Relaxed crystal structures

La3TbO6 (R-3), relaxed in r2SCAN:
{"group": "R-3", "cell": {"a": 10.158, "c": 11.818}, "sites": [["La", "18f", 0.0383, 0.266, 0.2092], ["Tb", "3a", 0, 0, 0], ["Tb", "3b", 0, 0, 0.5], ["O", "18f", 0.0275, 0.185, 0.8767], ["O", "18f", 0.0303, 0.213, 0.4055]]}

La2PtO4 (I4/mmm), relaxed in r2SCAN:
{"group": "I4/mmm", "cell": {"a": 4.063, "c": 12.706}, "sites": [["La", "4e", 0, 0, 0.348], ["Pt", "2a", 0, 0, 0], ["O", "4c", 0, 0.5, 0], ["O", "4d", 0, 0.5, 0.25]]}
